Relaxed point defects in Ga4Sb2SnSe (I-4)

Each is one defect in a periodic cell, named by the atoms that it adds and removes. Nearby atoms may have rearranged, and its site needn't be the most stable one. Unless it was free, the lattice is the bulk crystal's, which may come from another functional.

One interstitial Se atom (Ga24Sb12Se7Sn6, charge -1, atomic moments summing to 0.6 μB), relaxed in r2SCAN+rVV10:
49
Lattice="3.0379 -9.1136 -5.9686 3.0379 9.1136 -5.9686 9.1136 -3.0379 5.9686" pbc="T T T"
Sb 5.965 -3.153 -8.905
Se 8.564 -0.048 -8.673
Ga 4.576 1.565 -7.413
Ga 4.635 -4.798 -7.302
Ga 7.291 -1.556 -7.295
Sb 9.029 -3.062 -6.011
Sb 3.048 3.129 -5.962
Sb 3.129 -3.108 -5.906
Sb 15.056 -3.065 -5.936
Sn 6.169 -6.312 -5.792
Sn 5.903 0.011 -5.834
Ga 10.804 -1.617 -4.697
Ga 7.535 1.551 -4.558
Ga 13.536 -4.629 -4.465
Ga 4.653 4.622 -4.471
Ga 4.484 -7.733 -4.368
Ga 7.638 -4.649 -4.407
Ga 4.531 -1.553 -4.344
Se 8.176 -8.547 -3.724
Sb 9.295 0.015 -3.235
Sb 3.06 -5.999 -2.963
Se 6.135 -3.065 -3.032
Se 12.268 -2.954 -2.998
Se 6.05 3.038 -3.024
Sb 2.943 0.003 -2.928
Se 12.155 3.019 -2.927
Sb 9.294 -5.756 -2.661
Ga 7.94 -1.746 -1.816
Ga 10.634 -10.58 -1.544
Ga 7.571 -7.674 -1.475
Ga 4.585 -4.413 -1.46
Ga 4.649 1.467 -1.473
Ga 7.512 4.52 -1.525
Ga 1.436 -1.538 -1.388
Ga 10.542 1.57 -1.448
Ga 10.992 -4.311 -1.325
Sb 6.492 -0.108 -0.474
Sn 9.198 -9.07 -0.045
Sb 6.083 -6.044 -0.046
Sn 9.216 -3.048 0.038
Sn 3.082 -2.916 0.04
Sn 8.918 2.999 0.051
Ga 5.009 -1.601 1.126
Ga 10.567 -7.562 1.538
Ga 7.737 -4.661 1.469
Ga 10.586 -1.41 1.498
Ga 7.43 1.467 1.665
Sb 6.17 -3.152 2.923
Se 9.137 0.005 3.021

One interstitial Sb atom (Ga24Sb13Se6Sn6, charge +1), loosely relaxed in r2SCAN+rVV10:
49
Lattice="3.0379 -9.1136 -5.9686 3.0379 9.1136 -5.9686 9.1136 -3.0379 5.9686" pbc="T T T"
Sb 5.845 -2.88 -9.12
Se 9.116 -0.063 -8.958
Sb 6.079 2.981 -8.972
Ga 4.631 -4.648 -7.524
Ga 7.472 -1.425 -7.52
Ga 4.509 1.518 -7.406
Sn 6.147 -6.156 -6.033
Sb 3.123 -3.132 -5.987
Sn 6.015 0.025 -5.942
Sb 9.003 -2.85 -5.799
Ga 4.383 4.854 -4.806
Ga 7.736 1.452 -4.678
Ga 13.379 -4.364 -4.631
Ga 4.635 -7.641 -4.516
Ga 7.556 -4.616 -4.491
Ga 4.643 -1.605 -4.49
Ga 10.781 -1.517 -4.417
Sb 3.075 0 -3.06
Sb 9.175 -6.131 -3.015
Se 6.098 -3.115 -3.005
Sb 9.136 -0.088 -3.008
Se 12.113 -3.019 -2.947
Se 5.276 4.384 -2.586
Sb 6.794 2.314 -2.397
Ga 1.516 -1.513 -1.569
Ga 10.61 1.611 -1.596
Ga 10.732 -10.508 -1.494
Ga 7.616 -7.701 -1.542
Ga 4.577 -4.545 -1.525
Ga 7.606 -1.698 -1.465
Ga 7.479 4.952 -1.458
Ga 10.708 -4.6 -1.45
Ga 4.597 1.213 -1.248
Sn 3.079 -2.978 -0.159
Sb 6.161 -6.081 -0.113
Sb 12.057 0.068 -0.058
Sn 8.978 2.997 -0.137
Sn 9.124 -9.133 -0.032
Sn 9.207 -3.095 -0.008
Sb 6.087 -0.325 0.188
Ga 10.616 -7.628 1.443
Ga 7.736 -4.66 1.43
Ga 10.603 -1.478 1.45
Ga 7.614 1.402 1.426
Ga 4.449 -1.714 1.622
Se 9.17 -6.12 2.938
Se 9.163 0.011 2.934
Sb 6.244 -3.09 3.004
Sb 9.109 -3.044 5.921

One interstitial Sb atom (Ga24Sb13Se6Sn6, charge +3), relaxed in r2SCAN+rVV10:
49
Lattice="3.0379 -9.1136 -5.9686 3.0379 9.1136 -5.9686 9.1136 -3.0379 5.9686" pbc="T T T"
Sb 6.076 0.013 -11.893
Sb 6.034 -3.028 -8.888
Ga 7.664 -1.405 -7.476
Ga 4.532 1.484 -7.471
Ga 4.462 -4.682 -7.404
Sn 6.077 -6.091 -5.987
Sb 9.053 -3.081 -6.005
Sn 6.048 -0.018 -6.031
Sn 12.131 0.002 -5.94
Sb 3.019 3.021 -5.925
Sn 6.139 6.053 -5.925
Ga 10.61 -1.55 -4.564
Ga 7.516 1.524 -4.571
Ga 4.664 -7.617 -4.456
Ga 7.505 -4.563 -4.485
Ga 4.68 -1.613 -4.535
Ga 13.399 -4.354 -4.328
Ga 4.802 4.368 -4.318
Sb 8.923 -0.155 -3.101
Sb 3.209 0.123 -3.131
Se 6.116 -9.071 -2.962
Sb 3.03 -6.091 -3.012
Sb 9.124 -6.06 -2.998
Se 6.045 -3.083 -2.967
Sb 9.111 6.065 -2.986
Se 11.991 -2.918 -2.9
Se 6.227 2.937 -2.876
Ga 1.758 -1.382 -1.584
Ga 10.405 1.385 -1.625
Ga 10.587 -10.594 -1.451
Ga 7.62 -7.618 -1.462
Ga 4.572 -4.575 -1.498
Ga 7.616 4.547 -1.456
Ga 10.614 -4.517 -1.436
Ga 7.499 -1.66 -1.429
Ga 4.624 1.577 -1.425
Sb 6.098 -6.078 0.013
Sb 12.141 -6.073 -0.003
Sn 9.098 -3.061 0.018
Sb 6.057 -0.044 0.027
Sn 9.042 3.019 0.082
Sb 12.119 3.017 0.05
Ga 10.581 -7.585 1.469
Ga 7.652 -4.581 1.507
Ga 10.501 -1.492 1.506
Ga 4.48 -1.463 1.562
Ga 7.62 1.407 1.554
Se 9.163 -6.071 2.996
Se 9.08 -0.051 3.031

One interstitial Sb atom (Ga24Sb13Se6Sn6, charge -1), relaxed in r2SCAN+rVV10:
49
Lattice="3.0379 -9.1136 -5.9686 3.0379 9.1136 -5.9686 9.1136 -3.0379 5.9686" pbc="T T T"
Sb 5.824 -2.82 -9.029
Se 9.129 -0.035 -8.968
Ga 4.572 -4.657 -7.528
Ga 7.673 -1.613 -7.495
Ga 4.598 1.446 -7.414
Sn 6.192 -6.112 -6.102
Sn 6.127 -0.12 -6.067
Sb 3.073 -3.115 -5.993
Sn 12.135 -0.035 -5.981
Sb 9.231 -3.057 -5.914
Ga 7.618 1.477 -4.775
Ga 4.177 4.891 -4.84
Ga 7.567 -4.547 -4.551
Ga 4.685 -7.568 -4.544
Ga 4.621 -1.557 -4.534
Ga 13.518 -4.219 -4.425
Ga 10.676 -1.501 -4.426
Sb 9.158 -6.108 -3.067
Sb 3.045 0.011 -3.068
Sb 3.037 -6.1 -3.026
Se 6.071 -3.08 -3.032
Sb 9.048 0.002 -3.047
Se 12.063 -2.936 -2.911
Sb 9.139 5.945 -2.86
Se 5.152 4.524 -2.712
Sb 6.67 2.494 -2.603
Ga 1.509 -1.511 -1.574
Ga 10.662 -10.579 -1.489
Ga 7.64 -7.68 -1.549
Ga 10.649 -4.586 -1.459
Ga 4.551 -4.514 -1.516
Ga 7.576 -1.638 -1.491
Ga 10.611 1.562 -1.55
Ga 4.657 1.304 -1.381
Ga 7.86 4.396 -1.141
Sb 6.15 -6.07 -0.129
Sn 3.004 -2.998 -0.123
Sb 12.084 -0.041 -0.109
Sn 9.126 -3.09 -0.018
Sb 0.031 0.043 -0.027
Sb 6.064 -0.255 0.161
Sn 9.402 2.957 0.262
Ga 10.561 -7.598 1.444
Ga 10.562 -1.5 1.432
Ga 7.673 1.423 1.42
Ga 7.64 -4.598 1.476
Ga 4.446 -1.718 1.62
Se 9.113 -6.093 2.944
Se 9.112 -0.054 2.965

One interstitial Sb atom (Ga24Sb13Se6Sn6, charge -3), loosely relaxed in r2SCAN+rVV10:
49
Lattice="3.0379 -9.1136 -5.9686 3.0379 9.1136 -5.9686 9.1136 -3.0379 5.9686" pbc="T T T"
Sb 6.17 -2.925 -9.086
Se 8.791 0.288 -8.956
Ga 4.64 1.456 -7.569
Ga 7.591 -1.399 -7.458
Ga 4.814 -4.378 -7.405
Sb 3.18 3.062 -6.108
Sb 9.097 -3.02 -5.989
Sn 6.033 -0.02 -5.953
Sn 11.975 -0.01 -6.02
Sn 6.178 -5.98 -5.911
Ga 4.452 -7.516 -4.725
Ga 13.637 -4.472 -4.603
Ga 4.708 4.57 -4.56
Ga 4.679 -1.712 -4.524
Ga 7.511 1.557 -4.502
Ga 7.634 -4.504 -4.388
Ga 10.596 -1.469 -4.435
Sb 8.628 5.764 -3.265
Sb 3.1 -6.037 -3.06
Se 12.202 -2.977 -3.075
Sb 3.101 -0.284 -3.053
Se 6.117 -3.078 -2.959
Se 12.231 2.801 -3.024
Se 5.918 2.908 -3.007
Sb 8.963 -0.048 -2.912
Sb 9.071 -5.97 -2.825
Ga 4.321 1.522 -1.596
Ga 9.944 -10.946 -1.531
Ga 7.411 -7.581 -1.463
Ga 1.409 -1.685 -1.482
Ga 10.577 1.519 -1.465
Ga 7.398 4.36 -1.479
Ga 4.535 -4.433 -1.434
Ga 10.615 -4.295 -1.397
Ga 7.434 -1.54 -1.291
Sb 12.11 -6.086 -0.098
Sb 5.831 0.122 -0.028
Sn 9.058 3.04 0.009
Sb 6.068 -5.974 0.066
Sn 3.132 -2.857 0.085
Sn 9.028 -2.938 0.232
Ga 10.973 -1.635 1.332
Ga 10.596 -7.708 1.352
Ga 7.392 1.686 1.453
Ga 7.699 -4.662 1.747
Ga 4.36 -1.199 1.77
Sb 7.974 -0.638 2.359
Se 10.308 -0.436 3.434
Sb 8.955 -2.972 5.713

One interstitial Sb atom (Ga24Sb13Se6Sn6, charge +2, atomic moments summing to 0.6 μB), relaxed in r2SCAN+rVV10:
49
Lattice="3.0379 -9.1136 -5.9686 3.0379 9.1136 -5.9686 9.1136 -3.0379 5.9686" pbc="T T T"
Sb 6.051 -0.014 -11.861
Sb 6.048 -3.037 -8.853
Ga 7.655 -1.411 -7.453
Ga 4.526 1.534 -7.453
Ga 4.484 -4.687 -7.414
Sn 6.085 -6.096 -5.983
Sb 9.086 -3.069 -6.01
Sn 6.049 0.008 -6.035
Sn 12.131 -0.022 -5.985
Sb 3.039 3.043 -5.858
Sn 6.101 6.001 -5.879
Ga 4.66 -1.587 -4.553
Ga 7.536 1.528 -4.572
Ga 4.649 -7.621 -4.469
Ga 7.517 -4.546 -4.503
Ga 10.621 -1.531 -4.548
Ga 13.445 -4.368 -4.187
Ga 4.776 4.384 -4.174
Sb 8.95 -0.12 -3.093
Sb 3.176 0.08 -3.085
Se 6.098 -9.091 -2.974
Sb 3.012 -6.062 -3.042
Sb 9.117 -6.06 -3.009
Se 6.045 -3.063 -2.988
Se 11.966 -2.856 -2.878
Se 6.296 2.892 -2.851
Ga 1.694 -1.459 -1.568
Ga 10.439 1.427 -1.61
Ga 10.6 -10.634 -1.461
Ga 7.612 -7.635 -1.486
Ga 4.54 -4.544 -1.508
Ga 10.604 -4.5 -1.456
Ga 7.506 -1.638 -1.451
Ga 4.634 1.573 -1.43
Ga 7.662 4.53 -1.439
Sb 6.079 -6.08 -0.042
Sb 12.148 -6.065 -0.049
Sn 9.096 -3.041 -0.003
Sb 6.055 -0.05 0.032
Sb 12.082 2.992 0.033
Sn 9.072 3.057 0.162
Ga 10.567 -7.573 1.392
Ga 7.646 -4.594 1.432
Ga 4.471 -1.487 1.543
Ga 10.512 -1.508 1.512
Ga 7.624 1.41 1.547
Se 9.141 -6.075 2.857
Sb 6.088 -3.071 2.957
Se 9.087 -0.057 3.03

One interstitial Sn atom (Ga24Sb12Se6Sn7, charge +2), relaxed in r2SCAN+rVV10:
49
Lattice="3.0379 -9.1136 -5.9686 3.0379 9.1136 -5.9686 9.1136 -3.0379 5.9686" pbc="T T T"
Sb 6.128 -3.012 -9.036
Ga 4.446 -4.717 -7.595
Ga 7.775 -1.289 -7.585
Ga 4.518 1.478 -7.46
Sn 6.089 -6.08 -5.974
Sb 9.182 -3.055 -5.991
Sn 6.09 0.065 -5.969
Sb 3.043 3.024 -5.953
Sn 6.104 -3.001 -5.937
Sb 15.151 -3.012 -5.944
Sn 12.155 -0.014 -5.942
Ga 4.56 -7.558 -4.492
Ga 13.574 -4.499 -4.488
Ga 7.615 1.526 -4.463
Ga 4.681 4.49 -4.526
Ga 7.785 -4.78 -4.379
Ga 10.684 -1.511 -4.447
Ga 4.379 -1.274 -4.383
Se 6.191 -8.968 -3.07
Se 6.083 -3.029 -2.974
Se 12.16 -3.023 -2.973
Se 6.119 3.022 -3.004
Sb 3.052 -6.044 -2.941
Sb 9.142 0.008 -2.931
Sb 9.298 -6.211 -2.831
Sb 2.878 0.152 -2.827
Ga 10.606 -10.587 -1.465
Ga 10.702 -4.428 -1.452
Ga 7.576 -1.582 -1.475
Ga 4.641 1.635 -1.477
Ga 10.705 1.599 -1.458
Ga 7.629 4.468 -1.51
Ga 7.583 -7.639 -1.384
Ga 4.583 -4.449 -1.448
Ga 1.426 -1.591 -1.408
Sb 12.133 -6.064 0.011
Sb 6.069 -6.049 0.005
Sn 9.09 -3.056 -0.004
Sn 3.039 -2.997 0.004
Sb 6.078 0.002 -0.037
Sn 9.137 3.027 0.002
Ga 7.668 1.463 1.437
Ga 10.574 -7.598 1.518
Ga 7.653 -4.588 1.492
Ga 4.524 -1.473 1.454
Ga 10.532 -1.494 1.45
Se 9.037 -0.075 2.914
Se 9.128 -6.064 2.983
Sb 6.074 -3.024 2.962

One interstitial Sn atom (Ga24Sb12Se6Sn7, charge -2), loosely relaxed in r2SCAN+rVV10:
49
Lattice="3.0379 -9.1136 -5.9686 3.0379 9.1136 -5.9686 9.1136 -3.0379 5.9686" pbc="T T T"
Sb 5.776 -2.811 -9.048
Ga 4.565 -4.659 -7.528
Ga 7.69 -1.688 -7.527
Ga 4.62 1.432 -7.389
Sn 6.192 -6.133 -6.12
Sn 6.2 -0.13 -6.086
Sb 3.072 -9.075 -5.983
Sb 3.073 -3.098 -5.989
Sn 12.138 -0.041 -5.973
Sb 9.278 -3.079 -5.916
Ga 7.569 1.566 -4.779
Ga 4.163 4.895 -4.808
Ga 7.557 -4.538 -4.582
Ga 4.631 -1.509 -4.555
Ga 4.683 -7.557 -4.533
Ga 13.485 -4.187 -4.419
Ga 10.649 -1.479 -4.406
Sb 9.168 -6.098 -3.099
Sb 3.026 0.003 -3.054
Sb 9.008 0.033 -3.068
Se 6.103 -9.15 -2.997
Sb 3.039 -6.089 -3.007
Se 6.065 -3.062 -3.041
Se 12.142 3.007 -3.022
Se 12.047 -2.908 -2.898
Sb 9.148 5.909 -2.824
Se 5.12 4.543 -2.681
Sn 6.659 2.519 -2.62
Ga 7.674 -7.683 -1.575
Ga 1.51 -1.535 -1.56
Ga 10.661 -10.594 -1.482
Ga 10.64 -4.583 -1.465
Ga 4.573 -4.501 -1.509
Ga 7.571 -1.617 -1.491
Ga 10.594 1.542 -1.549
Ga 4.683 1.319 -1.43
Ga 7.858 4.316 -1.151
Sb 6.177 -6.081 -0.154
Sn 3.009 -3.014 -0.096
Sb 12.094 -0.044 -0.1
Sn 9.118 -3.081 -0.021
Sb 6.039 -0.253 0.159
Sn 9.441 2.941 0.291
Ga 10.568 -7.596 1.448
Ga 10.562 -1.502 1.434
Ga 7.675 1.413 1.397
Ga 7.638 -4.6 1.474
Ga 4.467 -1.74 1.646
Se 9.101 -0.063 2.972

One interstitial Sn atom (Ga24Sb12Se6Sn7, charge +1, atomic moments summing to 0.6 μB), relaxed in r2SCAN+rVV10:
49
Lattice="3.0379 -9.1136 -5.9686 3.0379 9.1136 -5.9686 9.1136 -3.0379 5.9686" pbc="T T T"
Sb 6.154 -2.994 -8.994
Ga 4.408 -4.725 -7.707
Ga 7.803 -1.282 -7.612
Ga 4.525 1.492 -7.443
Sn 6.062 -6.049 -6.018
Sb 9.201 -3.039 -6.008
Sn 6.12 0.058 -5.996
Sn 6.1 -3.029 -5.942
Sb 15.157 -3.005 -5.937
Sn 12.155 -0.001 -5.941
Sb 3.039 3.035 -5.93
Sb 9.117 3.044 -5.948
Sn 6.047 6.113 -5.928
Ga 4.566 -7.523 -4.498
Ga 13.608 -4.498 -4.457
Ga 4.663 4.496 -4.474
Ga 7.773 -4.751 -4.401
Ga 10.677 -1.485 -4.444
Ga 4.422 -1.283 -4.401
Ga 7.612 1.508 -4.45
Se 6.213 -8.922 -3.077
Se 12.166 -3 -2.976
Se 6.124 3.014 -2.984
Sb 9.071 6.05 -3.022
Sb 9.312 -6.183 -2.869
Sb 3.059 -6.02 -2.92
Se 6.07 -3.031 -2.921
Sb 9.125 -0.005 -2.902
Sb 2.892 0.139 -2.855
Ga 10.55 -10.642 -1.465
Ga 10.712 -4.433 -1.468
Ga 4.62 1.633 -1.483
Ga 10.706 1.6 -1.452
Ga 7.637 4.451 -1.49
Ga 7.613 -7.612 -1.406
Ga 4.59 -4.439 -1.393
Ga 1.438 -1.58 -1.407
Ga 7.56 -1.598 -1.436
Sb 12.16 -6.061 -0.021
Sn 9.107 -3.079 -0.009
Sb 6.055 0.01 -0.037
Sn 9.159 3.031 0.029
Ga 10.521 -1.505 1.442
Ga 7.669 1.441 1.426
Ga 10.602 -7.58 1.5
Ga 7.661 -4.594 1.493
Ga 4.506 -1.461 1.46
Se 8.936 -0.175 2.887
Se 9.137 -6.066 2.985

One interstitial Sn atom (Ga24Sb12Se6Sn7, charge -1, atomic moments summing to 0.6 μB), relaxed in r2SCAN+rVV10:
49
Lattice="3.0379 -9.1136 -5.9686 3.0379 9.1136 -5.9686 9.1136 -3.0379 5.9686" pbc="T T T"
Sb 5.83 -2.872 -9.103
Se 9.132 -0.042 -8.967
Sb 6.073 3.007 -8.967
Ga 4.615 -4.65 -7.528
Ga 7.58 -1.562 -7.525
Ga 4.56 1.47 -7.392
Sn 6.162 -6.144 -6.055
Sb 3.106 -3.107 -5.999
Sn 6.122 -0.05 -6.029
Sn 12.157 -0.04 -5.979
Sb 9.163 -2.931 -5.843
Ga 4.319 4.83 -4.799
Ga 7.675 1.507 -4.73
Ga 4.644 -7.599 -4.522
Ga 7.579 -4.566 -4.548
Ga 13.442 -4.319 -4.516
Ga 4.637 -1.545 -4.526
Ga 10.731 -1.485 -4.373
Sb 9.177 -6.12 -3.059
Se 6.089 -3.089 -3.03
Sb 3.03 -0.018 -3.043
Sb 9.083 -0.01 -3.023
Se 12.102 -2.976 -2.918
Sb 9.186 5.966 -2.889
Sn 6.623 2.38 -2.584
Se 5.309 4.607 -2.62
Ga 7.655 -7.697 -1.552
Ga 1.484 -1.549 -1.575
Ga 10.689 -10.575 -1.486
Ga 10.669 -4.585 -1.461
Ga 4.591 -4.521 -1.525
Ga 7.58 -1.641 -1.48
Ga 10.61 1.59 -1.541
Ga 4.614 1.289 -1.359
Ga 7.643 4.587 -1.29
Sb 6.18 -6.081 -0.137
Sn 3.043 -3 -0.144
Sb 12.071 -0.005 -0.067
Sn 9.153 -3.082 -0.019
Sb 0.012 0 -0.024
Sn 9.171 2.995 0.074
Sb 6.037 -0.273 0.158
Ga 10.603 -7.609 1.436
Ga 7.641 1.391 1.414
Ga 7.671 -4.611 1.456
Ga 10.573 -1.503 1.457
Ga 4.455 -1.728 1.625
Se 9.121 -6.116 2.931
Se 9.128 -0.031 2.963

One interstitial Ga atom (Ga25Sb12Se6Sn6, charge +1), relaxed in r2SCAN+rVV10:
49
Lattice="3.0379 -9.1136 -5.9686 3.0379 9.1136 -5.9686 9.1136 -3.0379 5.9686" pbc="T T T"
Sb 6.115 -3.017 -8.926
Ga 4.555 -4.605 -7.452
Ga 7.671 -1.436 -7.427
Ga 4.583 1.449 -7.441
Sb 3.041 -9.088 -5.968
Sn 6.067 -6.08 -5.974
Sb 9.13 -3.049 -5.953
Sn 6.107 -0.008 -5.957
Sb 3.074 3.022 -5.97
Sb 9.096 3.073 -5.927
Sn 6.092 6.068 -5.938
Ga 4.618 -7.611 -4.479
Ga 7.51 -4.529 -4.501
Ga 13.666 -4.548 -4.486
Ga 4.636 -1.567 -4.506
Ga 10.746 -1.562 -4.517
Ga 7.525 1.568 -4.477
Ga 4.622 4.546 -4.461
Se 6.104 -9.091 -2.982
Sb 3.045 -6.056 -2.984
Se 6.037 -3.084 -3.027
Se 12.2 -3.039 -2.996
Sb 9.173 0.029 -3.029
Se 6.092 3.045 -2.961
Sb 9.002 -5.955 -2.851
Sb 3.192 -0.097 -2.851
Ga 7.545 -1.611 -1.572
Ga 10.77 1.682 -1.557
Ga 10.683 -10.513 -1.459
Ga 4.563 -4.495 -1.458
Ga 10.704 -4.433 -1.464
Ga 7.59 4.502 -1.464
Ga 7.525 -7.646 -1.403
Ga 1.517 -1.569 -1.4
Ga 4.632 1.622 -1.428
Sn 9.13 -9.076 0.006
Sb 12.165 -6.066 -0.031
Sn 9.143 -2.997 0.008
Sb 6.107 0.024 0.025
Ga 9.147 0.022 0.033
Sn 9.13 3.042 0.014
Ga 10.606 -7.543 1.466
Ga 7.641 -4.513 1.48
Ga 4.523 -1.502 1.5
Ga 10.776 -1.672 1.58
Ga 7.504 1.687 1.592
Se 9.212 -5.965 2.93
Sb 6.101 -3.006 3.027
Se 9.142 0.019 2.965

Se in place of one Ga atom (Ga23Sb12Se7Sn6, charge +1), relaxed in r2SCAN+rVV10:
48
Lattice="3.0379 -9.1136 -5.9686 3.0379 9.1136 -5.9686 9.1136 -3.0379 5.9686" pbc="T T T"
Sb 6.115 -3.005 -8.947
Se 9.369 -0.273 -8.876
Ga 4.447 -4.53 -7.519
Ga 4.577 1.418 -7.459
Ga 7.766 -1.51 -7.437
Sn 5.988 -5.958 -6.037
Sn 6.174 -0.028 -6.038
Sb 3.078 3.019 -5.998
Sb 9.126 2.992 -5.991
Sb 9.085 -3.171 -5.917
Sn 12.151 -0.03 -5.909
Sn 6.111 6.054 -5.934
Ga 4.639 -1.516 -4.56
Se 4.345 -7.438 -4.488
Ga 13.641 -4.511 -4.466
Ga 10.659 -1.605 -4.507
Ga 7.5 1.561 -4.486
Ga 4.61 4.525 -4.479
Ga 7.495 -4.615 -4.378
Se 6.078 -2.994 -3.001
Se 12.155 -3.047 -2.993
Sb 3.044 0.002 -3.042
Sb 9.123 0.01 -3.025
Sb 9.18 5.958 -2.981
Sb 9.088 -6.142 -2.913
Sb 2.891 -5.837 -2.94
Se 6.02 3.014 -2.933
Ga 10.584 -10.482 -1.576
Ga 4.659 -4.46 -1.462
Ga 10.615 -4.456 -1.495
Ga 7.574 -1.519 -1.493
Ga 10.67 1.544 -1.487
Ga 7.559 -7.793 -1.443
Ga 1.593 -1.534 -1.433
Ga 4.493 1.515 -1.421
Ga 7.578 4.443 -1.446
Sb 12.108 -6.023 -0.029
Sn 9.071 -3.017 -0.032
Sb 6.078 0.006 0.011
Sn 9.175 3.026 -0.002
Ga 10.475 -7.449 1.431
Ga 10.575 -1.505 1.421
Ga 7.694 -4.629 1.45
Ga 4.648 -1.609 1.51
Ga 7.644 1.542 1.472
Se 9.119 0.015 2.93
Se 9.125 -6.027 3.022
Sb 9.008 -2.97 5.862

Sb in place of one Sn atom (Ga48Sb25Se12Sn11, charge +1), relaxed in r2SCAN+rVV10:
96
Lattice="-9.1136 -9.1136 -5.9686 9.1136 -9.1136 -5.9686 6.0758 -6.0758 11.9371" pbc="T T T"
Ga 1.589 -16.739 -10.489
Sb 0.02 -15.188 -8.974
Ga 1.56 -19.74 -7.472
Ga -4.527 -13.619 -7.446
Ga 1.535 -13.598 -7.446
Sb 3.038 -15.193 -5.986
Sn -6.067 -12.156 -5.974
Sn 6.055 -12.16 -5.971
Sn 0.006 -12.141 -5.968
Sb -3.036 -9.111 -5.958
Sb 3.044 -21.26 -5.941
Ga 4.641 -19.759 -4.493
Ga 1.509 -16.677 -4.467
Ga -1.447 -13.682 -4.5
Ga 4.604 -13.696 -4.488
Ga -4.616 -10.62 -4.5
Ga 1.466 -10.598 -4.503
Ga 7.516 -10.606 -4.517
Ga -1.459 -7.617 -4.49
Ga 4.621 -7.609 -4.493
Sb 3.042 -18.249 -2.964
Se 0.008 -15.208 -2.998
Se 6.079 -15.195 -2.99
Sb -3.034 -12.152 -2.981
Sb 3.036 -12.147 -2.982
Sb 9.093 -12.15 -3.004
Se -6.091 -9.118 -2.97
Se 0.006 -9.112 -2.98
Se 6.094 -9.113 -2.965
Sb -3.037 -6.074 -2.978
Sb 3.039 -6.077 -2.98
Ga 4.579 -22.725 -1.476
Ga -1.488 -16.638 -1.456
Ga 4.584 -16.641 -1.47
Ga 1.513 -13.735 -1.473
Ga 7.586 -13.75 -1.484
Ga -1.484 -10.579 -1.474
Ga 4.568 -10.564 -1.466
Ga -4.564 -7.663 -1.472
Ga 1.497 -7.647 -1.47
Ga 7.563 -7.601 -1.503
Ga -1.502 -4.493 -1.466
Sb 0.003 -18.22 0.02
Sb 6.078 -18.233 0
Sn -3.043 -15.179 0.005
Sn 3.052 -15.186 0.006
Sn 9.112 -15.201 0.004
Sb 0.008 -12.162 0
Sb 6.088 -12.154 -0.024
Sn -3.021 -9.116 -0.003
Sn 3.024 -9.116 0.006
Sb 9.116 -9.116 -0.002
Sb 0.005 -6.065 0.006
Sb 6.079 -6.08 0.027
Sb 0.001 -0.007 -0.005
Ga 4.485 -19.72 1.462
Ga 1.59 -16.722 1.48
Ga 7.643 -16.729 1.475
Ga 10.562 -13.654 1.471
Ga -1.575 -13.648 1.471
Ga 4.513 -13.642 1.476
Ga 1.576 -10.662 1.476
Ga 7.606 -10.665 1.498
Ga -1.566 -7.574 1.465
Ga 4.481 -7.581 1.476
Ga 1.594 -4.576 1.469
Se 3.043 -18.228 2.99
Se 9.113 -18.229 2.978
Sb 0.002 -15.188 2.989
Sb 6.077 -15.187 2.997
Sb 12.15 -15.188 2.985
Se -3.034 -12.153 2.987
Se 3.045 -12.155 2.982
Se 9.111 -12.131 2.972
Sb 0 -9.118 2.987
Sb 6.077 -9.094 3.006
Se 3.038 -6.077 2.991
Ga 4.534 -16.764 4.502
Ga 10.608 -16.765 4.489
Ga 1.548 -13.613 4.495
Ga 7.608 -13.6 4.504
Ga -1.535 -10.694 4.497
Ga 4.539 -10.703 4.497
Ga 10.598 -10.692 4.513
Ga 1.539 -7.542 4.498
Ga 4.534 -4.608 4.492
Sb 9.125 -15.181 5.967
Sn 12.152 -12.158 5.966
Sn 0.012 -12.149 5.964
Sn 6.074 -12.149 5.982
Sb 3.05 -9.112 5.966
Ga 1.469 -10.61 7.434
Ga 7.53 -10.607 7.45
Ga 4.62 -7.615 7.439
Se 6.071 -9.113 8.958
Ga 7.578 -7.66 10.459
